Relaxed point defects in RuS4BiCu (P21)

Each is one defect in a periodic cell, named by the atoms that it adds and removes. Nearby atoms may have rearranged, and its site needn't be the most stable one. Unless it was free, the lattice is the bulk crystal's, which may come from another functional.

One interstitial Ru atom (Bi8Cu8Ru9S32, charge +1, atomic moments summing to 0.8 μB), loosely relaxed in r2SCAN:
57
Lattice="4.1424 -5.6936 8.93 -4.1424 -5.6936 -8.93 11.3195 0 1.73" pbc="T T T"
S -0.62 -5.452 -5.918
S 5.11 -5.37 -5.07
Bi 2.549 -5.689 -4.777
Bi 8.096 -5.579 -3.918
Bi -1.01 -2.786 -3.261
Bi -0.877 -8.389 -3.242
S -0.585 -5.912 -2.486
Bi 4.74 -8.433 -2.386
Bi 4.807 -2.68 -2.409
Cu 1.618 -6.112 -2.176
S 2.205 -2.634 -2.163
S 2.167 -8.269 -2.135
S 4.994 -5.938 -1.643
S 7.842 -8.272 -1.302
S 7.738 -2.388 -1.336
Cu 7.113 -6.205 -1.022
S 2.187 -4.961 -0.252
S 2.186 -10.664 -0.198
Ru 1.455 -8.478 0.216
S 5.024 -3.441 0.234
Ru 1.453 -2.772 0.195
S 5.011 -9.116 0.269
S 8.097 -4.813 0.403
S 0.742 -6.309 0.608
Ru 4.204 -5.604 0.626
S 0.693 -0.587 0.621
Ru 4.243 -11.293 0.656
S 7.858 -10.651 0.658
Ru 7.133 -2.711 1.021
S 3.528 -2.106 1.035
S 10.68 -9.132 1.141
Ru 7.124 -8.487 1.051
S 3.493 -7.81 1.092
S 10.729 -3.426 1.128
S 6.326 -0.545 1.445
Ru 9.908 -11.32 1.527
S 6.163 -6.389 1.599
Ru 9.976 -5.608 1.555
S 9.175 -7.811 1.92
S 9.181 -2.082 1.904
Ru 7.584 -4.833 2.678
S 3.54 -5.178 2.908
Cu 4.128 -9 3.017
Cu 4.154 -3.027 3.051
S 6.376 -8.898 3.306
S 6.365 -2.985 3.283
Cu 9.745 -3.389 3.712
Cu 9.804 -8.887 3.896
S 9.304 -5.54 3.909
S 12.023 -8.775 4.236
Bi 5.832 -6.284 4.194
S 11.949 -3.092 4.193
Bi 12.288 -5.562 4.998
S 3.439 -5.956 6.434
Cu 5.599 -6.247 6.976
S 9.115 -5.859 7.275
Cu 11.331 -5.925 7.612

One interstitial Ru atom (Bi8Cu8Ru9S32, charge +3, atomic moments summing to 0.9 μB), loosely relaxed in r2SCAN:
57
Lattice="4.1424 -5.6936 8.93 -4.1424 -5.6936 -8.93 11.3195 0 1.73" pbc="T T T"
Ru 5.76 -5.672 -7.331
S -0.401 -5.31 -5.974
S 5.118 -5.649 -4.894
Bi 2.416 -5.631 -4.82
Bi 8.34 -5.403 -3.94
Bi -0.802 -8.412 -3.305
Bi -0.839 -2.698 -3.239
Ru 6.25 -7.226 -3.117
Bi 4.357 -9.076 -2.578
S -0.696 -5.884 -2.547
Bi 4.7 -2.871 -2.401
Cu 1.552 -5.839 -2.205
S 1.901 -8.047 -2.104
S 2.11 -2.554 -2.032
S 4.97 -5.779 -1.714
S 7.686 -7.941 -1.299
Cu 7.241 -5.712 -1.314
S 7.856 -2.686 -1.296
S 2.178 -10.676 -0.215
S 2.146 -4.961 -0.159
S 4.97 -9.172 0.19
Ru 1.392 -8.469 0.174
S 4.968 -3.456 0.286
Ru 1.402 -2.764 0.283
S 7.856 -10.692 0.637
S 0.644 -6.291 0.587
Ru 4.235 -5.681 0.621
S 0.69 -0.586 0.637
Ru 4.26 -11.352 0.66
S 7.811 -4.981 0.712
Ru 7.068 -8.472 0.958
S 3.497 -7.866 1.021
S 10.625 -9.165 1.133
S 10.655 -3.452 1.142
Ru 7.093 -2.804 1.061
S 3.494 -2.143 1.129
S 6.288 -6.341 1.424
S 6.358 -0.621 1.42
Ru 9.881 -5.657 1.469
S 9.135 -7.846 1.871
S 9.147 -2.172 1.931
Cu 4.247 -8.808 3.023
S 3.484 -5.466 2.953
Cu 4.139 -3.329 3.038
S 6.485 -8.822 3.338
S 6.343 -3.124 3.372
Cu 9.812 -9.211 3.725
S 9.19 -5.477 3.807
Cu 9.71 -3.303 3.916
Bi 6.556 -5.664 4.082
S 11.958 -8.693 4.181
S 11.905 -3.044 4.338
Bi 12.19 -5.672 5.001
S 3.45 -5.894 6.481
Cu 5.663 -6.098 6.762
S 9.181 -6.017 7.328
Cu 11.373 -6.254 7.703

One interstitial Ru atom (Bi8Cu8Ru9S32, charge -1, atomic moments summing to 0.9 μB), loosely relaxed in r2SCAN:
57
Lattice="4.1424 -5.6936 8.93 -4.1424 -5.6936 -8.93 11.3195 0 1.73" pbc="T T T"
Ru 0.158 -5.7 -8.17
S -0.566 -5.463 -5.872
Ru 3.502 -7.134 -5.322
S 5.217 -5.394 -5.158
Bi 1.922 -5.313 -4.267
Bi 7.918 -5.659 -3.96
Bi -0.955 -8.455 -3.277
Bi -0.883 -2.755 -3.25
Bi 4.44 -8.045 -2.864
S -0.851 -5.949 -2.51
Bi 4.813 -2.739 -2.367
S 1.98 -8.29 -2.1
S 2.206 -2.568 -2.112
Cu 1.268 -6.2 -1.843
S 4.988 -5.761 -1.688
S 7.779 -8.327 -1.292
Cu 7.136 -6.205 -1.29
S 7.836 -2.544 -1.22
S 2.266 -10.713 -0.163
S 2.207 -5.022 -0.145
Ru 1.468 -8.54 0.24
Ru 1.489 -2.84 0.198
S 5.03 -9.186 0.25
S 5.021 -3.499 0.297
S 0.739 -0.652 0.545
S 7.888 -10.697 0.657
S 0.682 -6.361 0.653
Ru 4.264 -5.683 0.651
S 7.856 -5.034 0.67
S 10.715 -9.173 1.147
Ru 7.131 -8.5 1.085
S 3.57 -7.915 1.12
S 10.732 -3.523 1.113
Ru 7.125 -2.839 1.069
S 3.537 -2.172 1.102
S 6.36 -6.345 1.444
Ru 9.996 -11.321 1.462
Ru 9.905 -5.702 1.545
S 6.438 -0.644 1.548
S 9.172 -2.092 1.923
S 9.176 -7.872 1.951
S 3.541 -5.462 2.979
Cu 4.249 -9.02 3.092
Cu 3.973 -3.265 3.061
S 6.202 -3.25 3.319
S 6.469 -8.703 3.373
Cu 9.785 -3.245 3.803
Cu 9.781 -8.855 3.95
S 9.218 -5.419 3.881
Bi 6.648 -5.755 4.167
S 11.998 -3.121 4.206
S 12.028 -8.829 4.292
Bi 12.263 -5.595 5.043
S 3.555 -5.931 6.364
Cu 5.765 -6.095 6.779
S 9.152 -5.959 7.357
Cu 11.358 -6.081 7.65

One interstitial S atom (Bi8Cu8Ru8S33, charge +2), loosely relaxed in r2SCAN:
57
Lattice="4.1424 -5.6936 8.93 -4.1424 -5.6936 -8.93 11.3195 0 1.73" pbc="T T T"
S -0.39 -5.304 -6.035
S 4.848 -5.235 -5.394
Bi 2.116 -5.651 -4.875
S 5.763 -6.684 -4.257
Bi 8.311 -5.624 -3.839
Bi -0.939 -8.463 -3.298
Bi -0.925 -2.713 -3.32
S -0.713 -5.938 -2.607
Bi 4.707 -2.789 -2.401
Bi 4.638 -8.502 -2.257
Cu 1.477 -6.107 -2.188
S 2.059 -8.269 -2.121
S 2.119 -2.59 -2.126
S 4.897 -5.978 -1.502
S 7.777 -8.292 -1.303
S 7.785 -2.603 -1.315
Cu 7.133 -6.177 -1.238
S 2.183 -10.733 -0.235
S 2.17 -5.052 -0.209
Ru 1.434 -8.542 0.209
Ru 1.436 -2.848 0.202
S 5.008 -9.177 0.31
S 4.985 -3.495 0.266
S 7.824 -10.702 0.549
S 0.667 -6.369 0.553
S 7.82 -5.024 0.632
S 0.705 -0.63 0.589
Ru 4.223 -5.676 0.72
S 10.685 -3.498 1.05
Ru 7.103 -2.835 1.016
S 10.677 -9.163 1.09
Ru 7.111 -8.507 1.078
S 3.484 -7.871 1.122
S 3.513 -2.15 1.05
S 6.35 -0.656 1.357
S 6.34 -6.331 1.497
Ru 9.898 -5.647 1.458
S 9.16 -2.151 1.746
S 9.172 -7.842 1.899
S 3.497 -5.378 3.003
Cu 4.131 -3.237 3.023
Cu 4.216 -8.779 3.098
S 6.355 -3.069 3.326
S 6.444 -8.787 3.4
S 9.318 -5.214 3.732
Cu 9.806 -3.013 3.838
Cu 9.842 -8.858 3.878
Bi 6.705 -5.537 4.129
S 12.109 -3.217 4.178
S 12.023 -8.856 4.256
Bi 12.211 -5.714 4.955
S 3.496 -5.922 6.35
Cu 5.681 -6.13 6.737
S 9.097 -5.986 7.217
Cu 11.307 -6.146 7.561
Ru 8.409 -5.675 9.541
Ru 14.032 -5.629 10.345

One interstitial S atom (Bi8Cu8Ru8S33, charge +4), loosely relaxed in r2SCAN:
57
Lattice="4.1424 -5.6936 8.93 -4.1424 -5.6936 -8.93 11.3195 0 1.73" pbc="T T T"
S -0.586 -5.394 -5.957
S 5.068 -5.314 -5.166
Bi 2.491 -5.551 -4.87
Bi 8.159 -5.475 -3.882
Bi -0.887 -8.341 -3.271
Bi -0.802 -2.753 -3.263
S -0.671 -5.847 -2.512
Bi 4.659 -8.409 -2.369
Bi 4.675 -2.704 -2.385
Cu 1.542 -5.933 -2.204
S 2.084 -8.103 -2.126
S 2.084 -2.593 -1.919
S 4.932 -5.903 -1.675
S 7.866 -2.681 -1.373
S 7.812 -8.231 -1.315
Cu 7.139 -6.118 -1.338
S 2.194 -10.682 -0.275
S 2.134 -5.003 -0.151
Ru 1.438 -8.48 0.144
S 5.005 -9.148 0.229
S 4.983 -3.472 0.222
Ru 1.376 -2.796 0.438
Ru 4.244 -11.323 0.625
S 7.834 -10.693 0.591
S 0.645 -6.321 0.591
Ru 4.214 -5.652 0.635
S 7.819 -5.018 0.601
S 0.702 -0.486 0.625
Ru 7.103 -8.504 0.997
S 3.503 -7.846 1.029
Ru 7.066 -2.822 0.967
S 10.658 -9.13 1.059
S 10.629 -3.46 1.147
S 3.556 -2.089 1.066
S 6.331 -6.328 1.384
S 6.344 -0.614 1.411
Ru 9.894 -11.313 1.475
Ru 9.87 -5.629 1.512
S 9.122 -2.081 1.755
S 9.158 -7.838 1.852
S 1.416 -3.449 2.792
Cu 4.169 -8.964 2.968
S 3.617 -5.458 2.954
Cu 4.09 -3.269 3.017
S 6.361 -8.749 3.313
S 6.436 -3.188 3.287
Cu 8.847 -3.236 3.727
S 9.184 -5.456 3.822
Cu 9.773 -8.853 3.86
S 11.983 -8.733 4.131
Bi 6.533 -5.761 4.055
S 11.028 -2.457 4.093
Bi 12.258 -6.094 5.077
S 3.465 -5.907 6.359
Cu 5.634 -6.153 6.758
S 9.12 -5.914 7.262
Cu 11.275 -6.302 7.698

One interstitial S atom (Bi8Cu8Ru8S33, charge -2), loosely relaxed in r2SCAN:
57
Lattice="4.1424 -5.6936 8.93 -4.1424 -5.6936 -8.93 11.3195 0 1.73" pbc="T T T"
S -0.691 -5.442 -5.992
S 5.02 -5.147 -5.211
Bi 2.45 -5.492 -4.805
Bi 7.998 -5.593 -3.979
Bi -0.971 -2.684 -3.367
Bi -0.859 -8.494 -3.309
S -0.681 -5.972 -2.668
Bi 4.851 -2.943 -2.378
Bi 4.723 -8.591 -2.269
Cu 1.505 -6.102 -2.213
S 2.2 -2.7 -2.167
S 2.102 -8.265 -1.963
S 4.97 -6.04 -1.644
Cu 7.188 -6.201 -1.386
S 7.833 -8.343 -1.345
S 7.765 -2.541 -1.294
S 2.143 -10.762 -0.219
S 2.184 -5.067 -0.224
Ru 1.373 -8.567 0.213
Ru 1.407 -2.863 0.154
S 4.954 -9.264 0.323
S 4.956 -3.574 0.365
S 0.651 -6.379 0.498
S 7.803 -5.076 0.528
S 0.621 -0.676 0.519
S 7.779 -10.745 0.598
Ru 4.207 -5.752 0.677
Ru 4.19 -0.067 0.655
Ru 7.071 -8.549 0.99
S 10.703 -3.521 0.969
Ru 7.077 -2.874 1.012
S 10.646 -9.216 1.111
S 3.444 -7.908 1.095
S 3.453 -2.232 1.126
Ru 9.928 -5.691 1.369
S 6.373 -6.351 1.491
S 6.293 -0.708 1.459
S 9.181 -2.194 1.733
S 9.132 -7.841 1.815
S 3.391 -5.49 2.966
Cu 3.967 -8.97 3.052
Cu 4.106 -3.397 3.064
S 6.182 -8.716 3.211
S 6.378 -3.547 3.177
S 9.456 -5.155 3.627
Cu 9.691 -2.892 3.891
Cu 9.506 -8.566 3.957
S 11.923 -3.002 4.185
S 11.839 -8.765 4.258
S 7.548 -2.287 4.287
Bi 7.434 -6.605 4.557
Bi 12.04 -5.541 4.908
S 3.49 -5.921 6.363
Cu 5.668 -6.24 6.741
S 9.096 -6.059 7.259
Cu 11.336 -6.061 7.526
Ru 14.003 -5.685 10.346

One interstitial S atom (Bi8Cu8Ru8S33, charge -4), loosely relaxed in r2SCAN:
57
Lattice="4.1424 -5.6936 8.93 -4.1424 -5.6936 -8.93 11.3195 0 1.73" pbc="T T T"
S -0.725 -5.537 -6.009
S 5.345 -5.398 -5.259
S 3.347 -7.641 -4.747
Bi 7.978 -5.642 -4.01
Bi 3.129 -4.596 -3.936
Bi -0.899 -2.721 -3.367
Bi -0.893 -8.52 -3.216
S -0.75 -6.014 -2.571
Bi 4.662 -8.492 -2.381
Bi 4.943 -2.569 -2.301
Cu 1.453 -6.048 -2.242
S 2.246 -2.459 -2.066
S 2.065 -8.212 -2.012
S 5.009 -5.936 -1.672
Cu 7.238 -6.168 -1.373
S 7.804 -2.527 -1.294
S 7.807 -8.33 -1.213
S 2.164 -10.743 -0.307
S 2.135 -5.05 -0.242
Ru 1.429 -2.845 0.149
Ru 1.383 -8.569 0.198
S 4.949 -9.211 0.268
S 4.968 -3.561 0.309
S 0.676 -0.68 0.432
S 0.604 -6.397 0.549
Ru 4.185 -5.706 0.634
S 7.801 -5.073 0.588
S 7.768 -10.767 0.65
S 10.709 -3.535 1
Ru 7.084 -2.906 0.991
S 3.506 -2.181 1.049
S 10.628 -9.212 1.099
Ru 6.997 -8.541 1.097
S 3.434 -7.887 1.066
S 6.247 -6.375 1.436
Ru 9.894 -5.655 1.513
S 6.308 -0.67 1.515
S 9.193 -2.208 1.718
S 8.83 -7.676 2.301
S 3.45 -5.375 2.912
Cu 3.793 -9.062 3.005
Cu 4.081 -3.236 3.079
S 6.356 -3.398 3.224
S 5.999 -8.765 3.26
S 9.482 -5.04 3.763
Cu 9.651 -2.777 3.923
Cu 9.684 -8.86 4.069
Bi 7.14 -6.257 4.083
S 11.933 -2.941 4.224
S 11.966 -8.764 4.288
Bi 12.123 -5.504 4.944
S 3.508 -5.921 6.273
Cu 5.763 -5.985 6.495
S 9.168 -5.698 7.211
Cu 11.369 -6.048 7.541
Ru 8.349 -5.698 9.516
Ru 14.08 -5.743 10.301

One interstitial S atom (Bi8Cu8Ru8S33, charge +1, atomic moments summing to 0.8 μB), loosely relaxed in r2SCAN:
57
Lattice="4.1424 -5.6936 8.93 -4.1424 -5.6936 -8.93 11.3195 0 1.73" pbc="T T T"
S -0.4 -5.303 -6.026
S 4.837 -5.208 -5.422
Bi 2.112 -5.628 -4.88
S 5.708 -6.648 -4.255
Bi 8.279 -5.662 -3.849
Bi -0.909 -8.468 -3.301
Bi -0.925 -2.71 -3.312
S -0.693 -5.939 -2.602
Bi 4.709 -2.803 -2.4
Bi 4.649 -8.499 -2.261
Cu 1.504 -6.087 -2.189
S 2.067 -8.256 -2.116
S 2.13 -2.589 -2.141
S 4.927 -5.989 -1.484
S 7.805 -8.303 -1.315
S 7.787 -2.6 -1.324
Cu 7.156 -6.194 -1.228
S 2.184 -10.72 -0.231
S 2.183 -5.04 -0.201
Ru 1.42 -8.535 0.211
Ru 1.432 -2.841 0.187
S 5.007 -9.179 0.309
S 4.983 -3.503 0.273
S 7.829 -10.701 0.543
S 0.669 -6.353 0.565
S 7.831 -5.015 0.627
S 0.703 -0.631 0.581
Ru 4.231 -5.682 0.718
Ru 7.096 -2.828 0.995
S 10.669 -9.17 1.092
Ru 7.105 -8.507 1.068
S 3.477 -7.872 1.116
S 10.684 -3.496 1.057
S 3.504 -2.158 1.054
S 6.348 -0.653 1.357
S 6.343 -6.326 1.49
Ru 9.901 -5.653 1.457
S 9.156 -2.157 1.759
S 9.165 -7.839 1.899
S 3.507 -5.438 3.043
Cu 4.136 -3.296 3.007
Cu 4.176 -8.766 3.105
S 6.355 -3.076 3.321
S 6.412 -8.771 3.389
S 9.295 -5.228 3.743
Cu 9.844 -8.843 3.873
Cu 9.789 -3.017 3.862
Bi 6.697 -5.541 4.125
S 12.091 -3.197 4.189
S 12.02 -8.879 4.261
Bi 12.225 -5.673 4.966
S 3.526 -5.918 6.352
Cu 5.718 -6.116 6.733
S 9.096 -5.994 7.221
Cu 11.304 -6.145 7.559
Ru 8.403 -5.678 9.548
Ru 14.035 -5.647 10.325

One interstitial S atom (Bi8Cu8Ru8S33, charge +3, atomic moments summing to 0.9 μB), loosely relaxed in r2SCAN:
57
Lattice="4.1424 -5.6936 8.93 -4.1424 -5.6936 -8.93 11.3195 0 1.73" pbc="T T T"
S -0.596 -5.386 -5.965
S 5.055 -5.337 -5.152
Bi 2.481 -5.551 -4.86
Bi 8.148 -5.458 -3.898
Bi -0.885 -8.348 -3.263
Bi -0.8 -2.763 -3.266
S -0.672 -5.852 -2.512
Bi 4.672 -8.4 -2.372
Bi 4.666 -2.704 -2.39
Cu 1.538 -5.985 -2.195
S 2.09 -8.151 -2.149
S 2.072 -2.57 -1.924
S 4.938 -5.901 -1.686
S 7.867 -2.687 -1.377
S 7.821 -8.219 -1.316
Cu 7.141 -6.105 -1.348
S 2.193 -10.676 -0.284
S 2.134 -5.001 -0.16
S 5.009 -9.149 0.233
Ru 1.434 -8.479 0.152
S 4.984 -3.471 0.219
Ru 1.375 -2.79 0.429
Ru 4.245 -11.322 0.614
S 7.835 -10.687 0.59
S 0.647 -6.319 0.588
Ru 4.217 -5.648 0.635
S 7.821 -5.02 0.596
S 0.697 -0.485 0.618
Ru 7.106 -8.493 0.993
S 3.5 -7.842 1.029
Ru 7.07 -2.821 0.972
S 10.663 -9.131 1.067
S 3.555 -2.092 1.067
S 10.621 -3.467 1.154
S 6.327 -6.327 1.381
S 6.34 -0.614 1.404
Ru 9.891 -11.308 1.469
Ru 9.868 -5.634 1.514
S 9.119 -2.08 1.76
S 9.16 -7.843 1.867
S 1.415 -3.441 2.791
Cu 4.168 -8.947 2.982
S 3.634 -5.441 2.951
Cu 4.104 -3.237 3.042
S 6.363 -8.747 3.328
S 6.431 -3.17 3.299
Cu 8.852 -3.277 3.725
S 9.166 -5.497 3.835
Cu 9.753 -8.87 3.871
S 11.971 -8.714 4.142
Bi 6.524 -5.752 4.056
S 11.015 -2.467 4.095
Bi 12.314 -6.091 5.085
S 3.466 -5.913 6.353
Cu 5.653 -6.116 6.739
S 9.122 -5.92 7.258
Cu 11.278 -6.302 7.696

One interstitial S atom (Bi8Cu8Ru8S33, charge -3, atomic moments summing to 0.8 μB), loosely relaxed in r2SCAN:
57
Lattice="4.1424 -5.6936 8.93 -4.1424 -5.6936 -8.93 11.3195 0 1.73" pbc="T T T"
S -0.723 -5.522 -5.994
S 5.325 -5.386 -5.235
S 3.355 -7.677 -4.74
Bi 7.972 -5.598 -3.982
Bi 3.091 -4.643 -3.967
Bi -0.92 -2.693 -3.372
Bi -0.902 -8.472 -3.288
S -0.726 -5.969 -2.614
Bi 4.644 -8.509 -2.371
Bi 4.91 -2.565 -2.32
Cu 1.462 -6.057 -2.229
S 2.224 -2.422 -2.084
S 2.041 -8.223 -1.995
S 4.992 -5.956 -1.651
Cu 7.208 -6.176 -1.37
S 7.806 -8.331 -1.269
S 7.796 -2.53 -1.304
S 2.157 -10.728 -0.249
S 2.175 -5.034 -0.242
Ru 1.421 -2.832 0.145
Ru 1.371 -8.547 0.222
S 4.945 -9.199 0.307
S 4.976 -3.563 0.326
S 0.641 -6.359 0.529
S 0.666 -0.67 0.477
S 7.765 -10.77 0.647
S 7.815 -5.071 0.572
Ru 4.211 -5.708 0.671
S 10.703 -3.528 0.988
Ru 7.094 -2.894 0.984
S 10.639 -9.209 1.139
Ru 7.048 -8.533 1.069
S 3.445 -7.881 1.102
S 3.494 -2.18 1.058
Ru 9.907 -5.7 1.449
S 6.323 -6.358 1.464
S 6.311 -0.668 1.52
S 9.196 -2.205 1.717
S 9.093 -7.869 1.975
Cu 3.891 -9.075 3.023
S 3.455 -5.4 2.951
Cu 4.065 -3.253 3.065
S 6.083 -8.755 3.242
S 6.347 -3.401 3.214
S 9.42 -5.129 3.711
Cu 9.637 -2.854 3.914
Cu 9.597 -8.802 4.059
S 11.91 -3.003 4.187
S 11.913 -8.73 4.289
Bi 7.056 -6.199 4.253
Bi 12.126 -5.534 4.933
S 3.463 -5.891 6.306
Cu 5.702 -5.924 6.575
S 9.159 -5.691 7.222
Cu 11.361 -6.051 7.542
Ru 8.35 -5.696 9.544
Ru 14.065 -5.705 10.34

Bi in place of one Cu atom (Bi9Cu7Ru8S32, charge +2), loosely relaxed in r2SCAN:
56
Lattice="4.1424 -5.6936 8.93 -4.1424 -5.6936 -8.93 11.3195 0 1.73" pbc="T T T"
S -0.591 -5.383 -6.011
S 5.078 -5.314 -5.075
Bi 2.482 -5.659 -4.797
Bi 8.055 -5.586 -3.955
Bi -0.951 -8.398 -3.257
Bi -0.984 -2.802 -2.814
Bi 4.768 -8.372 -2.461
S -0.69 -5.923 -2.475
Bi 4.745 -2.708 -2.379
S 2.138 -8.256 -2.222
Cu 1.521 -6.115 -2.179
S 2.156 -2.579 -2.12
S 5.013 -5.849 -1.717
S 7.784 -8.221 -1.272
Cu 7.201 -6.057 -1.29
S 7.78 -2.536 -1.218
S 2.178 -10.698 -0.261
S 2.166 -4.976 -0.243
Ru 1.441 -8.495 0.109
S 5.066 -9.201 0.195
S 5.02 -3.438 0.271
Ru 1.447 -2.791 0.26
Ru 4.246 -11.325 0.611
S 0.683 -6.313 0.582
Ru 4.246 -5.627 0.57
S 0.684 -0.604 0.598
S 7.848 -10.694 0.654
S 3.503 -7.767 0.709
S 7.843 -4.985 0.692
Ru 7.091 -8.498 1.046
S 10.65 -9.167 1.104
Ru 7.092 -2.789 1.112
S 3.512 -2.138 1.079
S 6.335 -6.298 1.442
S 10.655 -3.497 1.402
S 6.334 -0.61 1.451
Ru 9.897 -11.336 1.551
Ru 9.889 -5.662 1.579
S 9.167 -7.848 1.932
S 9.116 -2.114 2.071
S 3.542 -5.412 2.905
Cu 4.138 -3.222 3.045
Bi 3.753 -8.477 3.21
S 6.373 -8.794 3.312
S 6.335 -3.049 3.395
Cu 9.793 -8.847 3.926
S 9.202 -5.465 3.898
Cu 9.851 -3.316 3.984
S 12.053 -8.77 4.184
Bi 6.601 -5.532 4.15
S 12.066 -3.051 4.298
Bi 12.255 -5.568 4.987
S 3.459 -5.946 6.44
Cu 5.668 -6.139 6.756
S 9.132 -5.902 7.248
Cu 11.325 -6.084 7.622

Bi in place of one Cu atom (Bi9Cu7Ru8S32, charge -2), loosely relaxed in r2SCAN:
56
Lattice="4.1424 -5.6936 8.93 -4.1424 -5.6936 -8.93 11.3195 0 1.73" pbc="T T T"
S -0.441 -5.17 -6.014
S 5.094 -5.56 -5.114
Bi 2.473 -5.773 -4.791
Bi 8.275 -5.676 -3.947
Bi -0.964 -8.697 -3.26
S -0.513 -6.148 -2.398
Bi 4.841 -2.675 -2.411
Bi 4.855 -8.373 -2.347
S 2.239 -8.272 -2.129
Cu 1.705 -6.111 -2.145
S 2.18 -2.567 -2.128
S 5.06 -5.865 -1.579
Bi 9.357 -3.96 -1.609
Cu 7.302 -5.987 -1.385
S 7.413 -2.232 -1.239
S 7.771 -8.172 -1.148
S 2.168 -10.705 -0.306
S 2.195 -4.977 -0.214
Ru 1.44 -8.509 0.228
Ru 1.448 -2.808 0.187
S 4.987 -3.455 0.336
S 5.036 -9.167 0.359
S 0.681 -0.626 0.438
S 8.023 -4.867 0.489
Ru 4.254 -11.313 0.64
S 0.688 -6.342 0.618
S 7.84 -10.666 0.673
Ru 4.192 -5.625 0.692
S 3.468 -7.795 0.992
S 10.73 -3.483 1.026
Ru 7.055 -2.757 1.036
S 3.473 -2.114 1.101
S 10.647 -9.161 1.179
Ru 7.098 -8.54 1.191
S 6.309 -0.625 1.442
Ru 9.985 -5.662 1.562
S 6.159 -6.418 1.747
S 9.222 -2.159 1.797
S 9.176 -7.821 2.007
S 3.38 -5.285 2.922
Cu 4.19 -3.185 3.069
S 6.4 -3.079 3.377
S 6.646 -8.937 3.482
Bi 4.147 -8.017 3.649
S 9.342 -5.163 3.786
Cu 9.79 -9.059 3.947
Cu 9.77 -2.924 3.91
S 12.018 -8.836 4.24
Bi 6.778 -5.529 4.188
S 11.995 -3.035 4.217
Bi 12.081 -5.519 4.968
S 3.333 -5.769 6.273
Cu 5.465 -6.223 6.616
S 9.05 -5.785 7.174
Cu 11.273 -5.698 7.557
Ru 14.049 -5.639 10.337

Bi in place of one Cu atom (Bi9Cu7Ru8S32, charge -4), loosely relaxed in r2SCAN:
56
Lattice="4.1424 -5.6936 8.93 -4.1424 -5.6936 -8.93 11.3195 0 1.73" pbc="T T T"
Ru 0.09 -5.643 -8.197
S -0.523 -5.242 -5.948
S 5.372 -5.217 -5.184
Bi 3.224 -6.608 -4.458
Bi 8.097 -5.671 -4.054
Bi -0.945 -8.696 -3.294
S -0.534 -6.151 -2.417
Bi 4.867 -2.651 -2.404
Bi 4.849 -8.511 -2.329
Cu 1.679 -6.122 -2.222
S 2.201 -8.318 -2.137
S 2.203 -2.578 -2.142
S 5.034 -5.937 -1.648
Bi 9.304 -3.993 -1.646
Cu 7.287 -6.057 -1.474
S 7.792 -8.247 -1.159
S 7.441 -2.187 -1.238
S 2.219 -10.698 -0.28
S 2.177 -5.002 -0.255
Ru 1.442 -2.822 0.141
Ru 1.438 -8.511 0.22
S 4.993 -3.492 0.286
S 7.974 -4.904 0.442
S 0.699 -0.638 0.362
S 5.04 -9.198 0.473
S 0.669 -6.337 0.588
Ru 4.194 -5.668 0.642
S 7.79 -10.683 0.759
S 3.483 -7.824 0.988
S 10.709 -3.475 0.997
Ru 7.042 -2.792 1.008
S 10.671 -9.153 1.139
S 3.47 -2.138 1.079
Ru 7.104 -8.495 1.252
Ru 9.962 -5.654 1.523
S 6.232 -6.356 1.619
S 6.341 -0.65 1.617
S 9.21 -2.142 1.793
S 9.169 -7.785 1.984
S 3.354 -5.344 2.895
Cu 4.049 -3.23 3.026
S 6.258 -3.273 3.289
S 6.706 -8.821 3.563
Bi 4.127 -8.314 3.644
S 9.285 -5.119 3.74
Cu 9.813 -8.705 3.97
Cu 9.485 -2.794 3.969
S 11.85 -3.019 4.145
Bi 6.748 -5.839 4.177
S 12.082 -8.742 4.273
Bi 12.052 -5.511 4.952
S 3.281 -5.771 6.218
Cu 5.371 -6.296 6.635
S 9.05 -5.826 7.255
Cu 11.268 -5.64 7.599
Ru 14.074 -5.613 10.301

Bi in place of one Ru atom (Bi9Cu8Ru7S32, charge +1), loosely relaxed in r2SCAN:
56
Lattice="4.1424 -5.6936 8.93 -4.1424 -5.6936 -8.93 11.3195 0 1.73" pbc="T T T"
S -0.792 -5.385 -5.565
S 5.096 -5.341 -5.091
Bi 2.528 -5.453 -4.706
Bi 7.963 -5.565 -3.932
Bi -0.886 -8.386 -3.265
Bi -0.955 -2.772 -3.258
Bi 4.676 -8.165 -2.61
S -0.667 -5.917 -2.453
Bi 4.825 -2.773 -2.382
S 2.1 -8.186 -2.178
Cu 1.534 -6.028 -2.145
S 2.208 -2.648 -2.127
S 4.982 -5.757 -1.66
S 7.853 -8.24 -1.328
Cu 7.166 -6.125 -1.309
S 7.777 -2.61 -1.216
S 1.872 -10.662 -0.49
S 2.173 -5.022 -0.189
S 5.089 -8.878 -0.054
Ru 1.398 -8.476 0.137
Ru 1.438 -2.861 0.225
S 5.026 -3.483 0.365
S 0.667 -6.319 0.611
Ru 4.234 -5.672 0.65
S 0.653 -0.638 0.555
Bi 4.157 -11.336 0.689
S 7.826 -10.697 0.65
S 7.849 -5.019 0.653
Ru 7.102 -8.458 1.003
S 3.503 -7.876 0.956
S 10.606 -9.144 1.113
S 10.676 -3.478 1.124
Ru 7.154 -2.85 1.144
S 3.436 -2.448 1.304
S 6.343 -6.31 1.443
Ru 9.876 -11.343 1.505
Ru 9.899 -5.664 1.531
S 6.585 -0.689 1.682
S 9.138 -7.847 1.944
S 9.211 -2.17 1.951
Cu 4.047 -8.989 2.904
S 3.507 -5.619 3.001
S 6.246 -8.784 3.243
Cu 4.251 -3.552 3.183
S 6.416 -3.156 3.451
S 9.212 -5.433 3.833
Cu 9.816 -8.861 3.929
Cu 9.796 -3.281 3.885
Bi 6.633 -5.665 4.106
S 12.032 -8.759 4.214
S 11.987 -3.108 4.238
Bi 12.225 -5.615 4.993
S 3.347 -5.951 6.386
Cu 5.518 -6.314 6.593
S 9.234 -5.932 7.034
Cu 11.339 -6.141 7.682
